Relaxed point defects in InGa3N4 (Cm)

Each is one defect in a periodic cell, named by the atoms that it adds and removes. Nearby atoms may have rearranged, and its site needn't be the most stable one. Unless it was free, the lattice is the bulk crystal's, which may come from another functional.

Ga in place of one N atom (Ga28In9N35, charge +4), loosely relaxed in r2SCAN:
72
Lattice="0 -9.7983 0 9.4129 0 5.0261 -8.6813 -4.8991 5.0246" pbc="T T T"
In 0.044 -9.795 0.076
N 1.91 -0.001 1.021
N -1.548 -6.584 1.366
N -1.545 -3.213 1.364
N -1.503 -9.799 1.465
Ga -1.364 -4.899 2.263
Ga -1.319 -8.161 2.522
Ga -1.317 -1.636 2.524
Ga 4.678 -9.798 2.572
Ga 4.646 -6.465 2.579
Ga 4.647 -3.33 2.58
Ga -4.514 -11.379 2.907
Ga 1.429 -9.801 2.941
Ga -4.519 -8.218 2.902
Ga 1.454 -6.554 2.872
Ga 1.454 -3.253 2.874
Ga -4.473 -4.9 2.952
N 0.407 -4.904 3.199
N -5.461 -13.058 3.545
N -5.58 -9.799 3.469
N 6.461 -9.802 3.498
N 0.434 -8.15 3.476
N -5.467 -6.538 3.539
N 6.451 -6.509 3.467
N 6.452 -3.293 3.468
N 0.435 -1.656 3.478
N -2.789 -11.413 3.735
N 3.174 -9.797 3.73
N -2.793 -8.187 3.729
N 3.15 -6.47 3.793
N -2.609 -4.901 3.811
N 3.15 -3.326 3.798
Ga -0.564 -4.914 4.782
In 3.422 -8.168 4.986
In 3.424 -1.624 4.988
In -2.742 -12.97 5.07
In -2.604 -9.798 5.055
In -2.753 -6.633 5.067
In 3.197 -4.899 5.203
Ga -5.824 -13.071 5.546
Ga 0.227 -11.448 5.463
Ga -5.848 -9.799 5.456
Ga 6.225 -9.801 5.503
Ga 0.224 -8.16 5.462
Ga -5.829 -6.528 5.544
Ga 6.158 -6.545 5.455
Ga 6.16 -3.256 5.456
N -6.797 -11.454 5.977
N 5.269 -11.422 6.022
N -0.717 -9.806 6.028
N 5.268 -8.179 6.019
N -6.8 -8.145 5.979
N -0.684 -6.426 6.031
N -0.665 -3.398 6.036
N 5.221 -4.9 6.055
N 1.905 -11.405 6.473
N -4.177 -9.796 6.473
N 1.905 -8.186 6.473
N -4.16 -13.046 6.574
N -4.169 -6.551 6.575
Ga 0.662 -4.887 7.02
Ga 2.077 -9.795 7.554
Ga 2.278 -12.778 7.7
Ga 2.27 -6.805 7.691
Ga -1.189 -9.8 7.931
Ga -1.331 -13.036 7.972
Ga -1.327 -6.565 7.965
N 0.587 -13.202 8.588
N 0.589 -6.384 8.585
N 0.566 -9.795 8.741
In 0.742 -11.453 10.004
In 0.741 -8.135 10.002

Ga in place of one N atom (Ga28In9N35, charge -2), relaxed in r2SCAN:
72
Lattice="0 -9.7983 0 9.4129 0 5.0261 -8.6813 -4.8991 5.0246" pbc="T T T"
In -0.005 -6.5 0.014
In 0 -3.299 0.019
N 1.852 -6.507 1.011
N 1.856 -3.297 1.013
N -1.534 -6.524 1.471
N -1.535 -3.276 1.472
N -1.474 -9.799 1.631
Ga 4.41 -9.791 2.417
Ga 4.68 -6.542 2.513
Ga 4.681 -3.25 2.512
Ga -1.365 -11.477 2.588
Ga -1.368 -8.121 2.585
Ga -1.352 -4.9 2.556
Ga 1.28 -9.801 2.829
Ga 1.447 -6.536 2.924
Ga -4.572 -4.904 2.938
Ga 1.45 -3.269 2.925
Ga -4.617 -11.472 3.004
Ga -4.616 -8.131 2.999
N 0.406 -8.138 3.442
N 0.411 -1.666 3.442
N -5.609 -9.802 3.513
Ga 6.385 -9.804 3.498
N -5.615 -6.508 3.474
N 6.451 -6.451 3.461
N 0.439 -4.903 3.467
N 6.448 -3.356 3.464
N -5.615 -3.298 3.48
N 2.961 -9.793 3.689
N 3.199 -6.535 3.74
N 3.202 -3.258 3.741
N -2.855 -11.462 3.791
N -2.856 -8.132 3.792
N -2.829 -4.899 3.776
In 9.203 -0.001 4.916
In 3.474 -11.368 4.97
In -2.621 -9.797 5.032
In 3.471 -8.219 4.974
In 3.42 -4.896 5.022
In -2.645 -13.084 5.124
In -2.644 -6.51 5.125
Ga -5.971 -13.067 5.427
Ga 0.259 -11.405 5.422
Ga 0.256 -8.193 5.422
Ga -5.971 -6.534 5.425
Ga -5.85 -9.801 5.498
Ga 6.207 -6.545 5.47
Ga 0.199 -4.901 5.474
Ga 6.206 -3.265 5.474
Ga 6.199 -9.813 5.744
N -0.682 -6.594 5.936
N -0.678 -3.204 5.926
N -0.722 -9.8 5.993
N -6.936 -4.901 5.951
N 5.275 -4.906 6.047
N 5.226 -11.5 6.161
N 5.232 -8.113 6.153
N -4.317 -13.009 6.4
N 1.923 -11.413 6.448
N 1.921 -8.181 6.448
N -4.317 -6.578 6.402
N -4.169 -9.796 6.481
N 1.88 -4.897 6.472
Ga 2.057 -9.797 7.54
Ga 2.089 -6.546 7.51
Ga 2.089 -3.249 7.511
Ga -1.093 -12.92 7.866
Ga -1.204 -9.802 7.915
Ga -1.089 -6.689 7.882
N 0.653 -12.977 8.736
N 0.545 -9.797 8.726
N 0.658 -6.622 8.739

Ga in place of one N atom (Ga28In9N35, charge +3, atomic moments summing to 0.7 μB), loosely relaxed in r2SCAN:
72
Lattice="0 -9.7983 0 9.4129 0 5.0261 -8.6813 -4.8991 5.0246" pbc="T T T"
In 0.025 -6.52 0.024
N 1.899 -6.558 1.023
N 1.885 -3.271 1.006
N 1.863 -0.058 1.022
N -1.551 -6.5 1.436
N -1.53 -3.299 1.449
N -1.356 -9.79 1.554
Ga -1.47 -8.051 2.543
Ga -1.363 -4.91 2.532
Ga -1.488 -1.725 2.532
Ga 4.69 -6.515 2.552
Ga 4.736 -3.302 2.557
Ga 0.683 -9.776 2.69
Ga 2.883 -1.076 2.753
Ga -4.623 -8.2 2.887
Ga 1.439 -6.556 2.926
Ga -4.596 -4.885 2.882
Ga 1.339 -3.326 2.914
Ga -4.622 -11.433 2.984
N -5.604 -6.539 3.393
N -5.611 -13.085 3.498
N -5.636 -9.802 3.486
N 6.626 -9.798 3.546
N 0.322 -8.104 3.492
N 6.454 -6.531 3.471
N 0.418 -4.933 3.486
N 6.467 -3.27 3.48
N 0.288 -1.713 3.492
N -2.863 -4.892 3.732
N 3.163 -3.068 3.713
N -2.894 -11.418 3.785
N -2.912 -8.157 3.768
N 3.189 -6.598 3.757
In 3.434 -8.344 4.927
In -2.656 -6.514 5.019
In 3.354 -4.878 4.977
In -2.627 -3.262 5.02
In -2.636 -9.784 5.053
In 3.487 -11.308 5.221
Ga -5.911 -6.605 5.275
Ga -5.853 -13.081 5.496
Ga 0.171 -11.44 5.499
Ga -5.849 -9.82 5.487
Ga 6.296 -9.782 5.546
Ga 0.175 -8.177 5.492
Ga 6.186 -6.516 5.453
Ga 0.169 -4.905 5.496
Ga 6.217 -3.295 5.47
N -0.762 -9.804 6.032
N 5.304 -8.182 6.019
N -0.792 -6.541 6.025
N 5.224 -4.886 5.988
N -0.769 -3.274 6.036
N 5.374 -11.424 6.094
N 1.895 -8.199 6.413
N -4.16 -13.065 6.523
N 1.855 -11.427 6.496
N -4.182 -9.787 6.517
N 1.861 -4.889 6.464
N -4.236 -6.461 6.572
Ga -3.633 -14.566 7.539
Ga 2.055 -6.556 7.457
Ga 2.059 -3.272 7.547
Ga 2.01 -9.786 7.565
Ga -1.144 -12.995 7.945
Ga -1.204 -9.811 7.948
Ga -1.158 -6.59 7.935
N 0.594 -6.59 8.708
N 0.581 -13.023 8.751
N 0.532 -9.808 8.762
In 0.715 -4.919 9.911
In 0.733 -8.187 10.048

Ga in place of one N atom (Ga28In9N35, charge +1, atomic moments summing to 0.7 μB), loosely relaxed in r2SCAN:
72
Lattice="0 -9.7983 0 9.4129 0 5.0261 -8.6813 -4.8991 5.0246" pbc="T T T"
In 0.025 -6.521 0.025
In -0.001 -3.259 0.011
N 1.901 -6.544 1.017
N 1.878 -3.257 1.013
N -1.539 -3.298 1.449
N -1.472 -9.808 1.49
N -1.537 -6.527 1.452
Ga -1.412 -8.142 2.516
Ga 4.681 -6.534 2.546
Ga -1.344 -4.913 2.521
Ga 4.734 -3.296 2.533
Ga -1.497 -1.682 2.515
Ga 1.023 -9.858 2.803
Ga -4.616 -8.183 2.883
Ga 1.443 -6.575 2.924
Ga -4.597 -4.89 2.875
Ga 1.342 -3.26 2.927
Ga 3.073 -1.072 2.87
Ga -4.622 -11.427 2.983
N -5.603 -6.535 3.401
N -5.607 -13.075 3.47
N -5.645 -9.79 3.483
N 0.359 -8.164 3.467
N 6.452 -6.529 3.469
N 0.443 -4.93 3.481
N 6.463 -3.264 3.472
N 0.196 -1.735 3.497
N -2.884 -8.177 3.733
N -2.854 -4.894 3.709
N 3.183 -3.041 3.75
N -2.909 -11.409 3.785
N 3.189 -6.622 3.771
In 3.412 -8.396 4.951
In -2.649 -6.529 4.985
In 3.359 -4.881 4.975
In -2.63 -3.264 5
In -2.65 -9.781 5.052
In 3.457 -11.261 5.341
Ga -5.92 -6.543 5.32
Ga -5.864 -13.084 5.47
Ga 0.141 -11.45 5.484
Ga -5.863 -9.799 5.491
Ga 6.258 -9.785 5.514
Ga 0.179 -8.18 5.477
Ga 6.195 -6.531 5.462
Ga 0.172 -4.908 5.486
Ga 6.213 -3.295 5.466
N -6.873 -4.896 5.898
N -0.777 -9.8 6.036
N 5.295 -8.166 6.018
N -0.786 -6.544 6.003
N 5.231 -4.897 5.981
N -0.784 -3.29 6.029
N 5.381 -1.648 6.106
N 1.863 -8.175 6.449
N -4.154 -13.045 6.478
N -4.195 -9.798 6.523
N -4.213 -6.534 6.47
N 1.861 -4.886 6.463
N 1.782 -11.443 6.551
Ga 2.052 -6.543 7.482
Ga -3.665 -14.543 7.584
Ga 2.038 -13.082 7.568
Ga 1.983 -9.773 7.574
Ga -1.149 -13.001 7.936
Ga -1.161 -6.576 7.921
Ga -1.211 -9.806 7.951
N -2.022 -4.889 8.549
N 0.578 -6.576 8.709
N 0.559 -13.016 8.758
N 0.515 -9.792 8.787
In 0.663 -4.905 9.944

Ga in place of one N atom (Ga28In9N35, charge -1, atomic moments summing to 0.7 μB), relaxed in r2SCAN:
72
Lattice="0 -9.7983 0 9.4129 0 5.0261 -8.6813 -4.8991 5.0246" pbc="T T T"
In 0.006 -6.497 0.023
In -0.001 -3.297 0.019
N 1.765 -0.005 0.942
N 1.863 -6.514 1.012
N 1.857 -3.296 1.008
N -1.531 -6.526 1.469
N -1.533 -3.269 1.47
N -1.474 -9.796 1.635
Ga 4.386 -9.808 2.412
Ga 4.667 -6.55 2.507
Ga -1.348 -4.898 2.547
Ga 4.669 -3.25 2.504
Ga -1.364 -11.476 2.591
Ga -1.363 -8.118 2.591
Ga 1.282 -9.803 2.844
Ga 1.449 -6.537 2.924
Ga -4.571 -4.902 2.927
Ga 1.45 -3.269 2.922
Ga -4.621 -11.465 2.996
Ga -4.624 -8.131 3.002
N 0.408 -8.139 3.448
N -5.613 -9.801 3.512
Ga 6.359 -9.806 3.516
N -5.617 -6.502 3.474
N 6.455 -6.504 3.458
N 0.439 -4.902 3.461
N -5.611 -3.297 3.475
N 6.457 -3.3 3.456
N 0.408 -1.67 3.451
N 2.963 -9.796 3.703
N 3.2 -6.54 3.742
N 3.202 -3.256 3.74
N -2.861 -11.458 3.784
N -2.861 -8.138 3.784
N -2.828 -4.9 3.761
In 3.45 -11.376 4.985
In -2.627 -9.797 5.028
In 9.235 -9.798 4.957
In 3.45 -8.216 4.987
In 3.415 -4.897 5.017
In -2.656 -13.084 5.099
In -2.654 -6.512 5.101
Ga -5.961 -13.069 5.428
Ga 0.251 -11.408 5.424
Ga 0.254 -8.202 5.419
Ga -5.965 -6.538 5.424
Ga -5.849 -9.803 5.498
Ga 6.207 -6.543 5.487
Ga 0.206 -4.903 5.456
Ga 6.207 -3.252 5.485
Ga 6.196 -9.785 5.774
N -0.687 -6.59 5.915
N -0.695 -3.22 5.929
N -0.733 -9.804 5.998
N 5.278 -4.897 6.03
N 5.227 -11.48 6.144
N 5.221 -8.103 6.153
N -4.302 -13.026 6.409
N -4.308 -6.582 6.399
N 1.906 -11.42 6.462
N -4.164 -9.801 6.488
N 1.905 -8.18 6.462
N 1.875 -4.898 6.47
Ga 2.05 -9.8 7.547
Ga 2.09 -6.541 7.512
Ga 2.095 -3.258 7.515
Ga -1.025 -12.91 7.846
Ga -1.034 -6.687 7.825
Ga -1.206 -9.801 7.914
N 0.534 -9.799 8.733
N 0.648 -6.601 8.745
N 0.658 -12.993 8.753

In in place of one N atom (Ga27In10N35, charge +2, atomic moments summing to 1.4 μB), loosely relaxed in r2SCAN:
72
Lattice="0 -9.7983 0 9.4129 0 5.0261 -8.6813 -4.8991 5.0246" pbc="T T T"
In 0.001 -6.483 0.029
In -0.016 -3.301 0.023
N 1.864 -6.503 1.013
N 1.847 -3.312 1.005
N -1.518 -6.524 1.48
N -1.524 -3.271 1.484
N -1.438 -9.798 1.582
Ga 4.676 -6.522 2.531
Ga 4.673 -3.286 2.525
Ga -1.339 -8.112 2.582
Ga -1.344 -4.899 2.556
Ga -1.336 -1.684 2.587
Ga 1.452 -6.52 2.931
Ga -4.577 -4.903 2.925
Ga 1.451 -3.282 2.927
Ga -4.611 -11.455 2.993
Ga 1.298 -9.799 2.955
Ga -4.616 -8.146 2.985
In 6.149 -9.781 3.384
N -5.63 -6.52 3.445
N -5.605 -9.801 3.504
N 0.432 -8.142 3.468
N 6.454 -6.467 3.482
N 0.435 -4.901 3.476
N -5.615 -3.284 3.459
N 6.451 -3.334 3.483
N 0.434 -1.659 3.471
N 3.201 -6.538 3.738
N 3.201 -3.259 3.734
N -2.845 -11.438 3.76
N 3.117 -9.799 3.751
N -2.85 -8.153 3.752
N -2.84 -4.897 3.758
In -2.628 -9.793 5.028
In 9.388 -9.791 5.026
In 3.423 -8.16 5.032
In -2.628 -6.524 5.049
In 3.411 -4.898 5.023
In 3.429 -1.637 5.03
In -2.621 -13.069 5.053
Ga -5.927 -12.96 5.37
Ga 0.248 -11.394 5.439
Ga 0.244 -8.202 5.437
Ga -5.941 -6.661 5.351
Ga -5.839 -9.804 5.491
Ga 6.224 -6.523 5.506
Ga 0.216 -4.895 5.463
Ga 6.218 -3.282 5.512
Ga 6.193 -9.807 5.917
N -0.7 -6.576 5.949
N -0.693 -3.216 5.949
N -0.74 -9.797 6.004
N 5.269 -4.905 6.041
N 5.248 -11.481 6.124
N 5.251 -8.128 6.113
N -6.723 -4.908 6.057
N -4.237 -13.021 6.426
N -4.262 -6.618 6.392
N 1.894 -11.415 6.483
N -4.162 -9.806 6.486
N 1.887 -8.173 6.482
N 1.873 -4.892 6.478
Ga -4.828 -4.928 7.052
Ga 2.053 -6.525 7.509
Ga 2.071 -3.26 7.516
Ga 2.056 -9.795 7.56
Ga -1.01 -12.753 7.83
Ga -1.036 -6.855 7.816
Ga -1.196 -9.803 7.915
N 0.539 -9.794 8.734
N 0.617 -13.028 8.777
N 0.583 -6.55 8.766

In in place of one N atom (Ga27In10N35, charge +4), loosely relaxed in r2SCAN:
72
Lattice="0 -9.7983 0 9.4129 0 5.0261 -8.6813 -4.8991 5.0246" pbc="T T T"
In 0.035 -9.797 0.053
N 1.899 -0.002 1.015
N -1.558 -6.588 1.381
N -1.556 -3.209 1.378
N -1.5 -9.798 1.458
Ga -1.387 -4.899 2.253
Ga -1.31 -11.426 2.522
Ga -1.312 -8.168 2.522
Ga 4.695 -9.798 2.582
Ga 4.657 -6.473 2.574
Ga 4.655 -3.324 2.576
Ga -4.502 -11.364 2.894
Ga 1.434 -9.801 2.936
Ga -4.505 -8.237 2.892
Ga 1.446 -6.541 2.886
Ga -4.486 -4.9 2.948
Ga 1.445 -3.261 2.886
N 0.382 -4.901 3.211
N -5.591 -9.801 3.467
N 6.485 -9.801 3.49
N 0.439 -8.153 3.474
N 6.455 -6.512 3.467
N 6.454 -3.291 3.468
N 0.44 -1.65 3.475
N -5.44 -13.045 3.564
N -5.444 -6.555 3.559
N -2.787 -11.393 3.722
N 3.178 -9.798 3.729
N -2.79 -8.204 3.719
N 3.158 -6.481 3.777
N -2.624 -4.899 3.82
N 3.157 -3.318 3.783
Ga -0.687 -4.908 4.748
In 3.414 -8.17 4.986
In 3.414 -1.626 4.988
In -2.79 -12.94 5.058
In -2.595 -9.798 5.062
In -2.799 -6.658 5.058
In 3.28 -4.9 5.152
Ga 6.166 -6.556 5.45
Ga 0.208 -11.442 5.453
Ga -5.843 -9.799 5.465
Ga 6.233 -9.802 5.488
Ga 0.207 -8.162 5.453
Ga 6.166 -3.246 5.45
Ga -5.831 -13.071 5.571
Ga -5.836 -6.529 5.568
N -6.795 -11.447 5.992
N 5.264 -11.418 6.012
N -0.715 -9.802 6.035
N -6.797 -8.154 5.992
N 5.265 -8.184 6.01
N -0.74 -6.461 5.994
N -0.732 -3.349 5.995
N 5.247 -4.901 6.059
N 1.894 -11.406 6.471
N -4.169 -9.797 6.474
N 1.895 -8.19 6.471
N -4.169 -13.052 6.584
N -4.178 -6.545 6.586
In 0.838 -4.896 6.847
Ga 2.057 -9.798 7.55
Ga 2.291 -12.675 7.793
Ga 2.287 -6.91 7.783
Ga -1.189 -9.8 7.939
Ga -1.302 -13.033 7.953
Ga -1.302 -6.568 7.952
N 0.598 -13.141 8.631
N 0.6 -6.449 8.629
N 0.563 -9.796 8.753
In 0.737 -11.436 10.038
In 0.736 -8.152 10.036

In in place of one N atom (Ga27In10N35, charge -2), loosely relaxed in r2SCAN:
72
Lattice="0 -9.7983 0 9.4129 0 5.0261 -8.6813 -4.8991 5.0246" pbc="T T T"
In -0.009 -6.492 0.02
In -0.002 -3.313 0.029
N 1.844 -6.499 1.01
N 1.852 -3.305 1.014
N -1.537 -6.52 1.474
N -1.536 -3.279 1.477
N -1.453 -9.798 1.679
Ga 4.25 -9.786 2.34
Ga 4.678 -6.544 2.508
Ga 4.681 -3.246 2.508
Ga -1.371 -8.1 2.606
Ga -1.347 -4.901 2.564
Ga -1.366 -1.698 2.609
Ga 1.225 -9.8 2.811
Ga 1.452 -6.535 2.923
Ga -4.562 -4.904 2.941
Ga 1.458 -3.269 2.926
Ga -4.621 -11.484 3.032
Ga -4.619 -8.123 3.026
N 0.403 -8.124 3.434
N 0.409 -1.678 3.433
N -5.605 -9.802 3.523
In 6.324 -9.802 3.495
N -5.616 -6.5 3.469
N 6.455 -6.44 3.458
N 0.446 -4.902 3.464
N 6.454 -3.367 3.464
N -5.618 -3.308 3.474
N 2.889 -9.791 3.693
N 3.204 -6.537 3.741
N 3.21 -3.255 3.743
N -2.856 -11.471 3.81
N -2.858 -8.124 3.811
N -2.821 -4.899 3.786
In 9.167 -9.797 4.908
In 3.5 -11.353 4.957
In -2.611 -9.797 5.037
In 3.492 -8.231 4.963
In 3.427 -4.896 5.02
In -2.642 -13.093 5.148
In -2.641 -6.503 5.149
Ga -6.007 -13.057 5.401
Ga 0.288 -11.395 5.403
Ga 0.283 -8.201 5.404
Ga -6.002 -6.543 5.4
Ga -5.847 -9.802 5.503
Ga 6.209 -6.546 5.475
Ga 0.21 -4.9 5.465
Ga 6.209 -3.268 5.48
Ga 6.197 -9.819 5.87
N -0.657 -6.605 5.917
N -6.952 -4.901 5.941
N -0.652 -3.191 5.902
N -0.705 -9.8 5.984
N 5.278 -4.907 6.049
N 5.224 -11.516 6.197
N 5.232 -8.105 6.183
N -4.354 -12.99 6.37
N 1.943 -11.41 6.439
N 1.938 -8.184 6.442
N -4.349 -6.592 6.377
N -4.164 -9.794 6.482
N 1.884 -4.898 6.467
Ga 2.068 -9.798 7.537
Ga 2.105 -6.548 7.496
Ga 2.103 -3.248 7.495
Ga -1.035 -12.851 7.831
Ga -1.195 -9.802 7.905
Ga -1.026 -6.758 7.853
N 0.679 -12.967 8.736
N 0.55 -9.798 8.72
N 0.69 -6.635 8.744

In in place of one N atom (Ga27In10N35, charge -4), loosely relaxed in r2SCAN:
72
Lattice="0 -9.7983 0 9.4129 0 5.0261 -8.6813 -4.8991 5.0246" pbc="T T T"
N 1.91 -6.563 1.025
N 1.908 -3.274 1.018
N -1.523 -6.492 1.42
N -1.521 -3.31 1.419
N -1.562 -9.798 1.456
Ga -1.497 -8.124 2.467
Ga 4.656 -6.563 2.529
Ga -1.314 -4.903 2.513
Ga 4.658 -3.249 2.519
Ga -1.491 -1.679 2.457
Ga 0.96 -9.829 2.753
Ga 1.425 -6.583 2.948
Ga -4.598 -4.909 2.91
Ga 1.417 -3.252 2.938
Ga -4.619 -11.446 2.96
Ga -4.615 -8.177 2.974
N 0.188 -8.075 3.441
N 0.195 -1.761 3.437
N -5.634 -9.811 3.497
N -5.609 -6.537 3.481
N 6.447 -6.539 3.46
N 0.419 -4.916 3.482
N -5.61 -3.289 3.482
N 6.446 -3.288 3.456
In 3.06 -9.707 3.63
N -2.882 -11.389 3.732
N 3.172 -6.419 3.732
N -2.831 -4.897 3.682
N 3.165 -3.29 3.72
N -2.885 -8.198 3.751
In -2.562 -3.247 4.944
In -8.631 -11.418 5.046
In -8.633 -8.177 5.04
In -2.563 -6.54 4.954
In -2.616 -9.8 5.056
In 3.363 -4.851 5.057
In 3.443 -1.75 5.219
In 3.456 -7.93 5.277
Ga 0.22 -11.445 5.445
Ga 6.132 -9.81 5.431
Ga 0.223 -8.182 5.444
Ga -5.844 -13.121 5.499
Ga -5.83 -9.817 5.513
Ga -5.846 -6.511 5.491
Ga 6.233 -6.502 5.453
Ga 0.19 -4.912 5.483
Ga 6.23 -3.313 5.453
N -6.918 -4.925 5.849
N -0.732 -9.814 6.025
N -0.738 -6.553 6.016
N 5.258 -4.91 6.017
N -0.74 -3.277 6.014
N 5.4 -8.115 6.137
N 5.382 -1.709 6.117
N -4.086 -12.995 6.35
N -4.095 -6.601 6.358
N -4.153 -9.804 6.496
N 1.839 -4.9 6.539
N 1.799 -11.491 6.601
N 1.792 -8.11 6.62
Ga -3.707 -4.908 7.389
Ga 2.016 -9.804 7.548
Ga 2.022 -13.087 7.616
Ga 2.019 -6.507 7.625
Ga -1.187 -13.035 7.911
Ga -1.208 -9.812 7.936
Ga -1.183 -6.591 7.913
N -2.04 -4.918 8.482
N 0.512 -13.016 8.775
N 0.524 -9.799 8.775
N 0.512 -6.573 8.78
In 0.607 -4.894 9.972

In in place of one N atom (Ga27In10N35, charge +3, atomic moments summing to 0.7 μB), loosely relaxed in r2SCAN:
72
Lattice="0 -9.7983 0 9.4129 0 5.0261 -8.6813 -4.8991 5.0246" pbc="T T T"
In 0.034 -9.771 0.039
N 1.898 -9.794 1.015
N -1.565 -6.58 1.385
N -1.559 -3.203 1.378
N -1.499 -9.797 1.457
Ga -1.388 -4.895 2.255
Ga -1.308 -11.422 2.523
Ga -1.316 -8.164 2.517
Ga 4.692 -9.801 2.583
Ga 4.663 -6.476 2.567
Ga 4.655 -3.322 2.58
Ga -4.504 -11.363 2.908
Ga 1.434 -9.802 2.935
Ga -4.511 -8.233 2.89
Ga 1.448 -6.542 2.885
Ga 1.452 -3.262 2.888
Ga -4.49 -4.888 2.951
N 0.381 -4.901 3.2
N -5.591 -9.796 3.473
N 6.479 -9.804 3.492
N 0.436 -8.154 3.473
N 6.451 -6.506 3.466
N 6.453 -3.286 3.473
N 0.442 -1.653 3.478
N -5.411 -13.03 3.59
N -5.45 -6.552 3.555
N -2.778 -11.386 3.726
N 3.177 -9.805 3.733
N -2.796 -8.203 3.715
N 3.165 -6.493 3.758
N -2.619 -4.903 3.818
N 3.159 -3.324 3.791
Ga -0.662 -4.916 4.759
In 3.406 -8.167 4.986
In 3.403 -1.63 5.005
In -2.79 -12.948 5.051
In -2.594 -9.792 5.063
In -2.797 -6.657 5.06
In 3.25 -4.925 5.158
Ga 6.162 -6.551 5.448
Ga 0.215 -11.444 5.465
Ga -5.845 -9.799 5.466
Ga 6.233 -9.801 5.488
Ga 0.206 -8.163 5.457
Ga 6.158 -3.245 5.454
Ga -5.824 -13.064 5.569
Ga -5.839 -6.522 5.561
N -6.794 -11.443 5.994
N 5.262 -11.414 6.02
N -0.716 -9.805 6.038
N 5.262 -8.183 6.008
N -6.796 -8.149 5.993
N -0.759 -6.48 5.994
N -0.737 -3.348 5.995
N 5.234 -4.899 6.056
N 1.892 -11.402 6.487
N -4.17 -9.792 6.474
N 1.893 -8.212 6.471
N -4.163 -13.056 6.588
N -4.186 -6.547 6.584
In 0.892 -4.887 6.814
Ga 2.055 -9.811 7.561
Ga 2.305 -12.777 7.737
Ga 2.286 -6.904 7.756
Ga -1.188 -9.798 7.944
Ga -1.295 -6.563 7.948
Ga -1.296 -13.033 7.961
N 0.576 -13.112 8.65
N 0.606 -6.438 8.622
N 0.56 -9.785 8.763
In 0.736 -11.442 10.034
In 0.736 -8.138 10.033

In in place of one N atom (Ga27In10N35, charge +1, atomic moments summing to 2.1 μB), loosely relaxed in r2SCAN:
72
Lattice="0 -9.7983 0 9.4129 0 5.0261 -8.6813 -4.8991 5.0246" pbc="T T T"
In 0.001 -6.484 0.027
In 0.003 -3.317 0.032
N 1.859 -6.498 1.009
N 1.861 -3.304 1.01
N -1.529 -6.52 1.471
N -1.53 -3.277 1.472
N -1.43 -9.797 1.604
Ga 3.989 -9.793 2.171
Ga 4.673 -6.527 2.518
Ga 4.674 -3.267 2.517
Ga -1.351 -8.099 2.587
Ga -1.345 -4.899 2.556
Ga -1.349 -1.698 2.587
Ga 1.249 -9.801 2.909
Ga 1.452 -6.527 2.926
Ga -4.569 -4.903 2.926
Ga 1.454 -3.277 2.927
Ga -4.618 -11.46 2.992
Ga -4.618 -8.14 2.992
In 6.209 -9.807 3.419
N -5.614 -3.289 3.45
N -5.608 -9.801 3.503
N 0.407 -8.128 3.458
N -5.615 -6.513 3.451
N 6.457 -6.477 3.471
N 0.437 -4.902 3.473
N 6.458 -3.328 3.474
N 0.408 -1.676 3.46
N 3.203 -6.54 3.737
N 3.204 -3.258 3.738
N -2.854 -11.446 3.762
N 2.965 -9.797 3.757
N -2.855 -8.146 3.764
N -2.831 -4.899 3.764
In -2.625 -9.796 5.025
In 9.364 -9.798 5.005
In 3.434 -8.187 5.007
In 3.409 -4.898 5.019
In 3.433 -1.609 5.006
In -2.638 -13.073 5.073
In -2.638 -6.521 5.078
Ga -5.947 -12.988 5.374
Ga 0.249 -11.402 5.431
Ga 0.25 -8.2 5.429
Ga -5.947 -6.61 5.376
Ga -5.836 -9.801 5.494
Ga 6.217 -6.526 5.493
Ga 0.21 -4.902 5.463
Ga 6.216 -3.28 5.494
Ga 6.209 -9.802 5.919
N -0.734 -9.801 5.996
N -0.697 -6.583 5.953
N -6.765 -4.9 6.04
N 5.269 -4.904 6.036
N -0.697 -3.22 5.951
N 5.247 -11.476 6.121
N 5.248 -8.128 6.119
N -4.285 -12.987 6.389
N -4.285 -6.605 6.393
N 1.898 -11.423 6.473
N -4.157 -9.797 6.486
N 1.897 -8.175 6.472
N 1.871 -4.9 6.474
Ga 2.054 -9.799 7.548
Ga 2.083 -6.536 7.506
Ga 2.082 -3.264 7.506
Ga -1 -12.792 7.846
Ga -0.993 -6.818 7.848
Ga -1.199 -9.801 7.908
N 0.537 -9.798 8.727
N 0.647 -13.018 8.775
N 0.651 -6.582 8.776
